Relaxed structures from a DFT study of interstitial H near the interface of Si3N4 on the polar faces of GaN

They can include metastable forms and reference structures, such as a clean host or a free molecule. Learned potentials proposed many of the starting structures, and made any amorphous part.

A periodic cell (Ga75H22N146Si50, net moment 1 μB), relaxed in r2SCAN:
293
Lattice="11.4786 0 0 -0.4415 11.4701 0 -0.2932 -0.2245 23.9293" pbc="T T T"
H 7.255 10.393 0.051
N 0.014 6.634 0.54
N 10.018 1.295 0.719
N 9.166 4.399 0.697
N 6.932 1.986 0.837
N 3.805 2.724 0.825
N 0.754 3.567 0.841
N 6.108 4.987 0.758
N 2.129 8.879 0.826
N 10.478 9.665 0.817
N 4.267 11.099 0.781
N 3.035 5.787 0.87
N 8.273 7.366 0.921
N 5.231 8.09 0.89
N 1.618 0.484 1.042
N 7.382 10.419 1.052
Ga 8.67 2.511 1.329
Ga 10.099 7.845 1.34
Ga 5.653 3.197 1.424
Ga 10.927 4.879 1.413
Ga 7.83 5.568 1.445
Ga 4.734 6.27 1.405
Ga 1.755 7.034 1.364
Ga 0.773 10.133 1.409
Ga 9.177 11.019 1.415
Ga 6.503 0.291 1.475
Ga 3.415 0.94 1.476
Ga 0.242 1.767 1.453
Ga 2.552 4.096 1.464
Ga 3.89 9.345 1.494
Ga 6.969 8.627 1.555
N 8.741 2.53 3.349
N 10.943 4.838 3.342
N 10.085 7.857 3.311
N 6.5 0.208 3.428
N 3.44 0.958 3.41
N 0.331 1.755 3.401
N 5.614 3.277 3.385
N 2.543 4.015 3.41
N 7.85 5.564 3.374
N 4.791 6.328 3.38
N 1.667 7.104 3.35
N 3.881 9.374 3.412
N 0.788 10.147 3.362
N 9.184 10.937 3.379
N 6.973 8.622 3.464
Ga 1.654 0.466 4.03
Ga 10.041 1.252 4.032
Ga 6.969 2.012 3.995
Ga 3.87 2.757 4.045
Ga 0.782 3.536 4.025
Ga 9.181 4.288 4.005
Ga 6.08 5.046 4.024
Ga 3.004 5.82 3.982
Ga -0.078 6.609 4.016
Ga 8.325 7.346 4.015
Ga 2.101 8.869 4.027
Ga 10.496 9.649 4.002
Ga 7.417 10.43 4.038
Ga 5.206 8.09 4.059
Ga 4.318 11.161 4.071
N 3.004 5.813 5.947
N 1.669 0.463 5.983
N 10.072 1.234 5.988
N 6.977 1.994 5.959
N 3.877 2.749 5.989
N 0.791 3.521 5.972
N 9.197 4.291 5.954
N 6.096 5.042 5.965
N -0.084 6.59 5.963
N 8.325 7.355 5.958
N 5.206 8.104 5.992
N 2.109 8.885 5.97
N 10.516 9.652 5.953
N 7.428 10.42 5.983
N 4.317 11.167 6.008
Ga 6.535 0.215 6.618
Ga 3.428 0.973 6.643
Ga 0.359 1.742 6.644
Ga 8.739 2.506 6.601
Ga 5.65 3.256 6.606
Ga 2.558 4.035 6.613
Ga 10.96 4.8 6.606
Ga 7.864 5.566 6.573
Ga 4.765 6.308 6.604
Ga 1.694 7.091 6.596
Ga 10.085 7.881 6.61
Ga 6.984 8.628 6.587
Ga 3.875 9.376 6.619
Ga 0.791 10.154 6.642
Ga 9.196 10.916 6.624
N 8.745 2.503 8.55
N 7.867 5.572 8.507
N 4.777 6.294 8.548
N 1.707 7.092 8.534
N 6.986 8.629 8.527
N 6.532 0.197 8.573
N 3.434 0.971 8.59
N 0.38 1.733 8.61
N 5.652 3.244 8.552
N 2.567 4.024 8.566
N 10.983 4.796 8.552
N 10.099 7.907 8.556
N 3.881 9.361 8.554
N 0.807 10.152 8.604
N 9.204 10.911 8.579
Ga 9.194 4.308 9.134
Ga -0.063 6.606 9.145
Ga 8.325 7.358 9.13
Ga 5.225 8.086 9.146
Ga 10.074 1.231 9.202
Ga 6.979 1.983 9.194
Ga 3.886 2.755 9.229
Ga 6.118 5.023 9.164
Ga 3.004 5.806 9.203
Ga 2.126 8.86 9.229
Ga 7.433 10.399 9.195
Ga 4.306 11.143 9.189
Ga 1.696 0.446 9.298
Ga 0.824 3.519 9.253
Ga 10.535 9.682 9.295
N 8.345 7.377 11.041
N 10.059 1.243 11.137
N 9.195 4.345 11.053
N 6.14 4.985 11.11
N 3.006 5.802 11.144
N -0.059 6.635 11.06
N 5.247 8.049 11.078
N 4.272 11.092 11.121
N 6.988 1.96 11.156
N 3.893 2.756 11.177
N 0.827 3.528 11.246
N 2.148 8.828 11.178
N 7.428 10.394 11.157
N 1.713 0.428 11.275
N 10.553 9.742 11.321
Ga 6.475 0.154 11.717
Ga 8.768 2.567 11.69
Ga 10.958 4.868 11.655
Ga 7.869 5.623 11.724
Ga 4.797 6.254 11.706
Ga 10.093 7.897 11.736
Ga 7 8.588 11.707
Ga 5.666 3.216 11.777
Ga 1.676 7.048 11.817
Ga 3.932 9.281 11.759
Ga 3.486 0.964 11.876
Ga 0.345 1.712 11.858
Ga 2.606 4.054 11.928
Ga 9.124 11 11.874
Ga 0.933 10.098 12.01
H 3.761 1.115 13.449
H 0.193 1.523 13.392
N 6.114 -0.014 13.547
N 8.937 2.95 13.537
N 10.8 5.191 13.585
N 8.09 5.772 13.638
N 5.031 6.1 13.594
N 10.011 7.811 13.631
N 7 8.281 13.594
N 1.416 7.107 13.739
N 4.079 8.668 13.742
N 2.976 4.274 13.794
N 9.036 -0.022 13.916
N 5.6 3.126 13.858
N 1.607 9.792 13.933
H -0.004 4.527 13.998
H 6.576 3.372 14.069
Si 9.156 4.564 14.082
H 4.274 9.605 14.128
Si 8.415 7.415 14.152
Si 5.515 7.604 14.195
Si 4.583 4.644 14.347
Si -0.205 6.825 14.264
H 0.482 2.662 14.432
Si 2.406 8.312 14.477
H 9.343 10.954 14.46
Si 5.622 1.319 14.578
Si 6.975 11.156 14.614
Si 8.85 1.703 14.687
N 0.585 3.394 15.14
Si 0.935 10.578 15.22
N 7.279 1.358 15.274
Si 2.206 3.9 15.264
N 1.561 0.788 15.457
N 10.705 10.617 15.608
N 9.221 4.307 15.747
N 10.133 1.824 15.849
N 3.405 2.732 15.836
N 4.679 0.448 15.898
N 5.711 7.639 15.904
N 8.485 7.845 15.858
N 6.609 10.16 15.927
N -0.365 6.774 16.01
N 4.747 4.828 16.072
Si -0.073 0.782 16.207
Si 10.642 3.444 16.157
N 2.825 8.02 16.166
Si 3.045 1.168 16.256
H 9.072 5.1 16.358
N 1.988 5.243 16.399
Si 7.056 8.574 16.447
Si 9.826 7.567 16.893
Si 4.396 7.918 16.902
N 1.306 10.01 16.866
Si 5.29 10.853 16.92
Si 4.587 3.334 16.961
H 6.466 2.04 17.062
Si 0.53 5.739 17.147
Si 3.488 5.385 17.194
Si -0.355 10.181 17.245
N 4.258 9.568 17.521
N -0.376 4.205 17.591
Si 2.523 9.155 17.591
N 5.739 2.354 17.71
H 6.831 6.027 17.824
N -0.126 0.306 17.908
N 2.602 1.349 17.897
N 10.327 8.902 17.917
N 9.417 6.417 18.084
N 4.097 6.686 18.102
N 6.855 0.102 18.175
N 3.558 3.995 18.186
N 7.091 8.752 18.157
H 2.041 0.618 18.307
H 8.733 2.17 18.414
N 0.625 6.73 18.587
Si 7.942 5.977 18.787
N 9.605 2.205 18.934
Si 2.741 2.72 18.908
Si 7.386 10.349 18.884
Si 10.065 3.874 19.01
Si 5.917 1.266 19.157
Si 10.361 0.716 19.284
N 8.374 4.422 19.339
N 2.124 8.837 19.329
Si 10.586 6.488 19.372
N 9.001 10.674 19.436
Si 10.125 9.294 19.624
Si 6.528 8.109 19.725
Si 4.302 6.262 19.827
Si 1.624 7.257 19.936
N 5.015 -0.111 19.97
N 1.411 3.052 19.955
N 3.912 2.239 20.053
N 10.954 4.939 20.058
N 5.453 4.88 20.173
N 7.516 6.836 20.241
N 2.591 5.858 20.275
N 9.916 7.76 20.311
N 4.92 7.907 20.28
N 6.685 9.729 20.339
N 6.445 2.449 20.379
Si 7.147 4.016 20.441
N 2.179 0.307 20.474
Si 1.161 4.646 20.606
N -0.021 9.898 20.584
Si 1.727 10.055 20.568
Si 4.933 3.338 20.749
Si 3.805 0.703 20.786
Si 4.81 9.71 20.815
N 11.012 1.032 20.866
Si 1.14 1.598 20.957
H -0.366 10.78 20.992
Si 8.716 7.318 21.468
H 0.16 8.2 21.523
N 0.712 7.343 21.56
N 3.147 9.86 21.682
Si 7.3 10.033 21.952
N 8.48 0.16 22.218
N 7.375 4.269 22.184
N 0.791 4.789 22.322
N 9.567 5.955 22.345
H 7.702 0.801 22.402
N 4.508 3.616 22.397
N 8.211 8.661 22.353
N 5.548 10.117 22.425
N 4.08 0.922 22.47
Si 10.002 1.054 22.524
N 1.659 2.23 22.521
H 5.505 6.101 22.549
N 10.161 2.922 22.571
Si -0.156 6.197 22.639
Si 8.989 4.309 22.845
Si 5.79 4.704 22.931
H 11.111 0.167 23.014
Si 3.417 2.389 23.026
Si 0.373 3.302 23.034
Si 4.065 10.811 22.953
H 1.894 8.643 23.733
H 10.094 9.453 23.725
H 7.931 7.322 23.838
H 4.983 7.927 23.799

A periodic cell (Ga75H22N146Si50, net moment 1 μB), relaxed in r2SCAN:
293
Lattice="11.4786 0 0 -0.4415 11.4701 0 -0.2932 -0.2245 23.9293" pbc="T T T"
H 7.242 10.297 0.012
N 10.177 1.22 0.425
N 0.04 6.633 0.529
N 9.182 4.408 0.675
N 6.988 1.966 0.776
N 3.833 2.716 0.83
N 0.758 3.571 0.829
N 6.133 4.982 0.756
N 3.062 5.778 0.844
N 2.173 8.861 0.813
N 10.541 9.638 0.766
N 4.298 11.089 0.774
N 1.688 0.443 0.856
N 8.302 7.359 0.914
N 5.265 8.078 0.882
N 7.417 10.402 1.001
Ga 8.728 2.504 1.253
Ga 10.132 7.832 1.341
Ga 9.227 10.973 1.318
Ga 6.544 0.277 1.449
Ga 0.33 1.743 1.401
Ga 5.703 3.18 1.409
Ga 10.942 4.889 1.418
Ga 4.754 6.262 1.413
Ga 1.786 7.022 1.361
Ga 0.826 10.113 1.41
Ga 3.454 0.926 1.491
Ga 2.581 4.098 1.465
Ga 7.847 5.565 1.457
Ga 3.927 9.332 1.492
Ga 6.998 8.613 1.558
N 0.365 1.733 3.332
N 8.795 2.507 3.266
N 10.968 4.832 3.336
N 1.693 7.096 3.341
N 10.11 7.852 3.301
N 0.82 10.143 3.339
N 9.22 10.94 3.292
N 6.53 0.2 3.396
N 3.462 0.947 3.401
N 5.652 3.26 3.363
N 2.569 4.005 3.401
N 7.875 5.553 3.374
N 4.814 6.318 3.378
N 3.909 9.367 3.405
N 7.001 8.615 3.458
Ga 1.681 0.454 4.027
Ga 10.082 1.236 3.998
Ga 7.013 1.999 3.97
Ga 3.901 2.746 4.037
Ga 0.804 3.519 4.008
Ga 9.209 4.271 3.987
Ga 6.104 5.033 4.022
Ga 3.025 5.812 3.989
Ga -0.052 6.604 4.016
Ga 8.353 7.338 4.018
Ga 2.127 8.862 4.024
Ga 10.524 9.649 3.979
Ga 7.455 10.428 4.012
Ga 5.231 8.082 4.06
Ga 4.349 11.153 4.064
N 7.007 1.988 5.935
N 9.216 4.276 5.935
N 3.022 5.806 5.947
N 10.535 9.65 5.932
N 1.69 0.458 5.972
N 10.097 1.225 5.955
N 3.903 2.743 5.978
N 0.811 3.509 5.955
N 6.115 5.034 5.96
N -0.063 6.583 5.959
N 8.345 7.346 5.956
N 5.227 8.097 5.99
N 2.129 8.879 5.965
N 7.455 10.415 5.959
N 4.343 11.162 5.998
Ga 6.562 0.21 6.607
Ga 3.451 0.968 6.635
Ga 0.378 1.735 6.638
Ga 8.764 2.495 6.591
Ga 5.676 3.246 6.599
Ga 2.577 4.025 6.608
Ga 10.98 4.791 6.595
Ga 7.886 5.555 6.568
Ga 4.785 6.301 6.604
Ga 1.712 7.087 6.597
Ga 10.105 7.878 6.602
Ga 7.006 8.625 6.581
Ga 3.896 9.372 6.616
Ga 0.81 10.149 6.636
Ga 9.218 10.912 6.613
N 8.761 2.497 8.542
N 5.668 3.239 8.548
N 10.995 4.792 8.546
N 7.881 5.567 8.503
N 4.789 6.291 8.549
N 1.72 7.091 8.537
N 6.998 8.628 8.522
N 6.548 0.195 8.565
N 3.448 0.969 8.585
N 0.392 1.729 8.606
N 2.579 4.02 8.564
N 10.111 7.906 8.551
N 3.893 9.358 8.553
N 0.821 10.152 8.602
N 9.218 10.91 8.572
Ga 9.207 4.302 9.131
Ga -0.052 6.603 9.141
Ga 8.337 7.356 9.123
Ga 5.237 8.084 9.144
Ga 10.087 1.228 9.201
Ga 6.995 1.98 9.192
Ga 3.9 2.753 9.224
Ga 0.835 3.516 9.249
Ga 6.131 5.02 9.16
Ga 3.015 5.802 9.202
Ga 2.137 8.859 9.229
Ga 7.447 10.397 9.19
Ga 4.321 11.142 9.181
Ga 1.71 0.446 9.297
Ga 10.548 9.68 9.289
N 8.349 7.377 11.039
N 10.067 1.242 11.141
N 9.2 4.34 11.055
N 6.145 4.986 11.11
N 3.008 5.801 11.148
N -0.056 6.635 11.061
N 5.25 8.047 11.08
N 4.279 11.093 11.118
N 6.996 1.959 11.161
N 3.9 2.758 11.18
N 0.831 3.527 11.247
N 2.151 8.832 11.185
N 7.436 10.392 11.158
N 1.727 0.432 11.286
N 10.56 9.743 11.322
Ga 6.483 0.151 11.714
Ga 8.777 2.564 11.699
Ga 10.962 4.868 11.653
Ga 7.874 5.623 11.716
Ga 4.8 6.251 11.705
Ga 10.096 7.899 11.732
Ga 7.003 8.587 11.704
Ga 5.675 3.221 11.778
Ga 1.678 7.05 11.817
Ga 3.936 9.281 11.754
Ga 3.503 0.967 11.866
Ga 0.352 1.713 11.861
Ga 2.605 4.053 11.926
Ga 9.132 10.998 11.871
Ga 0.933 10.102 12.013
H 0.198 1.529 13.4
N 6.102 -0.031 13.543
H 3.84 1.141 13.461
N 8.944 2.947 13.553
N 10.795 5.196 13.588
N 8.084 5.772 13.634
N 5.013 6.096 13.602
N 10.001 7.816 13.632
N 6.987 8.277 13.596
N 1.406 7.119 13.743
N 4.063 8.672 13.748
N 2.954 4.266 13.802
N 9.022 -0.01 13.939
N 5.582 3.133 13.863
H -0.012 4.531 14.002
N 1.579 9.807 13.962
H 6.553 3.374 14.092
Si 9.15 4.568 14.082
Si 8.404 7.414 14.147
H 4.268 9.61 14.126
Si 5.5 7.602 14.194
Si -0.215 6.83 14.263
H 0.445 2.656 14.445
Si 4.562 4.64 14.352
Si 5.569 1.309 14.548
Si 2.39 8.326 14.481
H 9.322 10.961 14.482
Si 6.956 11.166 14.618
Si 8.823 1.707 14.71
N 0.553 3.388 15.155
Si 0.9 10.588 15.249
N 7.239 1.364 15.269
Si 2.177 3.893 15.266
N 1.521 0.796 15.501
N 10.673 10.632 15.671
N 3.369 2.724 15.849
N 9.204 4.321 15.75
N 4.648 0.436 15.901
N 10.09 1.826 15.908
N 5.697 7.635 15.907
N 8.472 7.851 15.856
N 6.589 10.162 15.927
N -0.383 6.779 16.014
N 4.715 4.819 16.086
Si 10.612 3.449 16.17
N 2.807 8.029 16.173
Si -0.105 0.795 16.267
Si 3.02 1.161 16.278
H 9.049 5.113 16.36
N 1.958 5.24 16.4
Si 7.041 8.576 16.438
Si 9.809 7.574 16.893
Si 4.38 7.914 16.901
N 1.292 10.021 16.896
Si 5.269 10.85 16.911
H 6.415 2.033 17.047
Si 4.544 3.326 16.974
Si 0.504 5.74 17.148
Si 3.455 5.379 17.199
Si -0.362 10.188 17.291
N 4.252 9.563 17.535
N 11.075 4.197 17.611
Si 2.515 9.156 17.595
N 5.699 2.342 17.713
H 6.811 6.037 17.837
N 2.593 1.337 17.928
N 10.307 8.905 17.936
N -0.145 0.307 17.993
N 9.399 6.425 18.086
N 4.069 6.683 18.101
N 6.858 0.105 18.169
N 3.506 3.987 18.198
N 7.089 8.752 18.152
H 2.033 0.602 18.332
H 8.747 2.131 18.617
N 0.609 6.734 18.586
Si 7.929 5.982 18.791
Si 2.675 2.719 18.929
Si 7.374 10.345 18.874
Si 10.06 3.876 19.044
Si 5.925 1.261 19.143
N 9.636 2.194 19.11
N 8.355 4.416 19.332
N 2.113 8.836 19.331
Si 10.357 0.674 19.398
Si 10.57 6.5 19.368
N 8.98 10.658 19.497
Si 10.113 9.283 19.637
Si 6.505 8.113 19.716
Si 4.28 6.265 19.821
Si 1.61 7.254 19.934
N 4.981 -0.072 19.953
N 1.3 3.019 19.96
N 3.799 2.293 20.134
N 10.928 4.964 20.073
N 5.43 4.892 20.164
N 7.502 6.85 20.248
N 2.568 5.846 20.268
N 9.906 7.76 20.314
N 4.897 7.912 20.273
N 6.641 9.744 20.314
N 6.397 2.464 20.363
Si 7.115 4.029 20.43
N 2.139 0.305 20.507
Si 1.126 4.646 20.603
N -0.026 9.878 20.592
Si 1.72 10.048 20.57
Si 4.895 3.359 20.746
Si 3.773 0.729 20.791
Si 4.786 9.725 20.797
Si 1.122 1.592 21.027
N 10.986 0.928 21.113
H -0.386 10.702 21.089
Si 8.7 7.364 21.466
H 0.165 8.214 21.514
N 0.713 7.355 21.555
N 3.139 9.869 21.673
Si 7.268 10.088 21.91
N 8.361 0.282 22.137
N 7.361 4.296 22.167
N 0.782 4.811 22.316
N 8.217 8.745 22.314
N 4.518 3.63 22.407
N 9.552 6.018 22.356
N 5.535 10.138 22.401
H 7.561 0.823 22.488
N 4.056 0.923 22.477
Si 9.804 1.251 22.478
N 10.115 3.027 22.509
N 1.651 2.249 22.55
H 5.49 6.115 22.554
Si -0.155 6.227 22.642
Si 8.965 4.394 22.831
Si 5.788 4.721 22.937
Si 3.436 2.407 23.036
Si 0.365 3.34 23.034
Si 4.062 10.816 22.951
H 1.936 8.622 23.72
H 10.167 9.39 23.673
H 1.434 0.298 23.768
H 7.951 7.288 23.832
H 5.012 7.907 23.791

A periodic cell (Ga75H22N146Si50, net moment 1 μB), relaxed in r2SCAN:
293
Lattice="11.4786 0 0 -0.4415 11.4701 0 -0.2932 -0.2245 23.9293" pbc="T T T"
H 7.234 10.323 0.018
N 10.157 1.23 0.435
N 0.045 6.632 0.529
N 9.179 4.415 0.681
N 1.688 0.507 0.759
N 6.984 1.978 0.779
N 3.855 2.73 0.845
N 0.747 3.564 0.833
N 6.14 4.998 0.759
N 3.059 5.793 0.839
N 2.167 8.882 0.813
N 10.544 9.657 0.762
N 4.297 11.098 0.78
N 8.311 7.376 0.917
N 5.264 8.088 0.887
N 7.41 10.415 1.007
Ga 8.729 2.505 1.264
Ga 10.145 7.856 1.342
Ga 0.844 10.223 1.344
Ga 9.225 10.978 1.325
Ga 0.359 1.695 1.41
Ga 5.722 3.198 1.442
Ga 10.941 4.894 1.431
Ga 4.751 6.275 1.418
Ga 1.787 7.049 1.362
Ga 6.531 0.289 1.459
Ga 3.384 0.912 1.475
Ga 2.576 4.112 1.457
Ga 7.855 5.585 1.466
Ga 3.918 9.343 1.497
Ga 6.998 8.625 1.56
N 8.79 2.517 3.274
N 10.967 4.842 3.343
N 1.694 7.106 3.341
N 10.113 7.863 3.301
N 0.821 10.158 3.318
N 9.218 10.949 3.297
N 6.53 0.212 3.403
N 3.467 0.961 3.402
N 0.354 1.747 3.351
N 5.656 3.275 3.381
N 2.567 4.015 3.394
N 7.877 5.566 3.38
N 4.813 6.327 3.381
N 3.91 9.377 3.409
N 7 8.624 3.46
Ga 1.681 0.461 4.014
Ga 10.079 1.246 4.005
Ga 7.014 2.006 3.983
Ga 3.898 2.752 4.035
Ga 0.803 3.525 4.01
Ga 9.208 4.279 3.993
Ga 6.106 5.049 4.032
Ga 3.022 5.821 3.989
Ga -0.051 6.616 4.016
Ga 8.357 7.353 4.02
Ga 2.117 8.882 4.012
Ga 10.538 9.663 3.968
Ga 7.455 10.437 4.015
Ga 5.229 8.094 4.062
Ga 4.344 11.167 4.063
N 7.006 1.996 5.944
N 9.216 4.284 5.941
N 3.022 5.814 5.948
N 10.536 9.659 5.929
N 1.69 0.467 5.97
N 10.094 1.233 5.962
N 3.902 2.753 5.979
N 0.812 3.518 5.959
N 6.116 5.044 5.968
N -0.064 6.592 5.96
N 8.346 7.355 5.958
N 5.226 8.105 5.992
N 2.128 8.888 5.961
N 7.454 10.423 5.963
N 4.342 11.17 6.001
Ga 6.561 0.216 6.609
Ga 3.448 0.976 6.632
Ga 0.379 1.741 6.635
Ga 8.764 2.502 6.597
Ga 5.674 3.255 6.601
Ga 2.577 4.034 6.609
Ga 10.981 4.799 6.597
Ga 7.887 5.565 6.571
Ga 4.784 6.31 6.606
Ga 1.712 7.097 6.594
Ga 10.106 7.889 6.601
Ga 7.005 8.633 6.582
Ga 3.893 9.38 6.613
Ga 0.81 10.159 6.632
Ga 9.219 10.918 6.613
N 8.76 2.503 8.548
N 10.995 4.798 8.549
N 7.882 5.573 8.508
N 1.719 7.097 8.537
N 6.998 8.633 8.525
N 6.548 0.2 8.569
N 3.448 0.976 8.586
N 0.392 1.734 8.608
N 5.667 3.245 8.552
N 2.579 4.026 8.566
N 4.788 6.297 8.552
N 10.111 7.913 8.552
N 3.893 9.364 8.554
N 0.821 10.159 8.603
N 9.218 10.915 8.574
Ga 9.207 4.307 9.133
Ga -0.052 6.609 9.141
Ga 8.338 7.362 9.125
Ga 5.236 8.09 9.144
Ga 10.088 1.233 9.202
Ga 6.994 1.984 9.195
Ga 3.9 2.759 9.224
Ga 0.834 3.521 9.249
Ga 6.13 5.026 9.161
Ga 3.014 5.809 9.202
Ga 2.136 8.866 9.228
Ga 7.447 10.402 9.19
Ga 4.32 11.147 9.179
Ga 1.71 0.452 9.296
Ga 10.549 9.686 9.288
N 8.349 7.38 11.042
N 10.068 1.244 11.143
N 9.2 4.342 11.059
N 6.145 4.991 11.112
N 3.007 5.805 11.15
N -0.057 6.638 11.062
N 5.249 8.05 11.083
N 4.279 11.097 11.119
N 6.995 1.961 11.165
N 3.901 2.763 11.184
N 0.83 3.53 11.248
N 2.15 8.835 11.187
N 7.436 10.394 11.158
N 1.73 0.437 11.293
N 10.561 9.747 11.325
Ga 6.484 0.151 11.713
Ga 8.776 2.565 11.701
Ga 10.962 4.871 11.652
Ga 7.874 5.626 11.716
Ga 4.799 6.254 11.705
Ga 10.096 7.903 11.734
Ga 7.002 8.59 11.707
Ga 5.677 3.226 11.78
Ga 1.677 7.053 11.817
Ga 3.935 9.284 11.755
Ga 3.508 0.973 11.86
Ga 0.351 1.717 11.863
Ga 2.603 4.057 11.925
Ga 9.132 11 11.87
Ga 0.932 10.106 12.014
H 0.197 1.531 13.402
N 6.096 -0.049 13.541
H 3.888 1.157 13.472
N 8.94 2.945 13.557
N 10.793 5.194 13.589
N 8.081 5.771 13.637
N 5.009 6.094 13.604
N 10 7.815 13.635
N 6.984 8.275 13.599
N 1.404 7.118 13.744
N 2.952 4.26 13.804
N 4.061 8.669 13.752
N 9.013 -0.011 13.943
N 5.579 3.135 13.862
H -0.014 4.53 14.001
N 1.58 9.807 13.968
H 6.55 3.369 14.099
Si 9.148 4.566 14.083
Si 8.402 7.412 14.147
H 4.268 9.609 14.126
Si 5.496 7.599 14.194
Si -0.216 6.828 14.262
H 0.44 2.65 14.443
Si 4.561 4.636 14.351
Si 5.54 1.295 14.53
Si 2.388 8.325 14.482
H 9.313 10.959 14.482
Si 6.947 11.162 14.619
Si 8.81 1.703 14.71
N 0.549 3.381 15.154
N 7.222 1.36 15.263
Si 2.174 3.885 15.264
Si 0.896 10.583 15.254
N 1.512 0.792 15.509
N 10.669 10.623 15.675
N 9.203 4.32 15.752
N 4.636 0.423 15.904
N 10.08 1.82 15.91
N 3.363 2.715 15.852
N 5.693 7.627 15.909
N 8.47 7.846 15.859
N 6.583 10.155 15.929
N -0.383 6.773 16.015
N 4.711 4.81 16.089
Si 10.608 3.441 16.167
N 2.803 8.025 16.176
Si -0.117 0.788 16.268
Si 3.013 1.153 16.283
H 9.054 5.114 16.361
N 1.955 5.231 16.401
Si 7.036 8.569 16.438
Si 9.809 7.568 16.892
Si 4.375 7.907 16.902
N 1.291 10.021 16.904
Si 5.262 10.841 16.91
H 6.402 2.017 17.037
Si 4.54 3.317 16.973
Si 0.502 5.732 17.146
Si 3.451 5.37 17.2
Si -0.364 10.181 17.294
N 4.249 9.554 17.542
N 11.076 4.184 17.613
Si 2.511 9.148 17.598
N 5.694 2.33 17.712
H 6.812 6.03 17.831
N 2.587 1.332 17.938
N 10.309 8.896 17.939
N -0.156 0.299 17.997
N 9.402 6.417 18.085
N 4.061 6.676 18.102
N 6.859 0.096 18.169
N 3.502 3.978 18.202
N 7.082 8.739 18.154
H 2.026 0.594 18.335
H 8.749 2.126 18.579
N 0.608 6.721 18.587
Si 7.929 5.98 18.787
Si 2.68 2.71 18.939
Si 7.366 10.33 18.875
Si 10.054 3.866 19.041
Si 5.933 1.252 19.14
N 9.62 2.184 19.104
N 8.356 4.414 19.328
N 2.108 8.824 19.336
Si 10.332 0.659 19.393
Si 10.57 6.487 19.368
N 8.971 10.64 19.497
Si 10.11 9.271 19.638
Si 6.499 8.102 19.72
Si 4.277 6.26 19.819
Si 1.608 7.241 19.934
N 4.981 -0.071 19.952
N 1.312 3.002 20.004
N 10.93 4.948 20.073
N 3.794 2.294 20.153
N 5.433 4.893 20.154
N 7.502 6.842 20.246
N 2.565 5.829 20.27
N 9.908 7.746 20.316
N 4.891 7.902 20.277
N 6.632 9.733 20.316
N 6.401 2.465 20.356
Si 7.122 4.029 20.428
N 2.137 0.294 20.506
Si 1.123 4.64 20.607
N -0.029 9.863 20.599
Si 1.715 10.034 20.578
Si 4.907 3.36 20.729
Si 3.772 0.723 20.793
Si 4.782 9.722 20.799
Si 1.082 1.551 20.984
N 10.957 0.914 21.105
H -0.397 10.667 21.119
Si 8.702 7.353 21.467
H 0.165 8.187 21.521
N 0.717 7.329 21.555
N 3.136 9.874 21.672
Si 7.258 10.071 21.915
N 8.345 0.266 22.144
N 7.363 4.303 22.165
N 0.789 4.773 22.32
N 8.211 8.73 22.311
N 4.553 3.646 22.399
N 9.56 6.007 22.355
N 5.527 10.126 22.403
H 7.548 0.799 22.513
N 4.077 0.921 22.475
Si 9.782 1.231 22.503
N 10.087 3.018 22.508
H 5.5 6.133 22.547
N 1.588 2.146 22.596
Si -0.146 6.21 22.653
Si 8.957 4.397 22.841
Si 5.812 4.747 22.945
Si 4.056 10.801 22.967
Si 3.586 2.413 23.077
Si 0.294 3.341 23.056
H 1.489 1.302 23.272
H 1.947 8.638 23.721
H 10.158 9.414 23.671
H 7.957 7.309 23.837
H 5.008 7.919 23.797
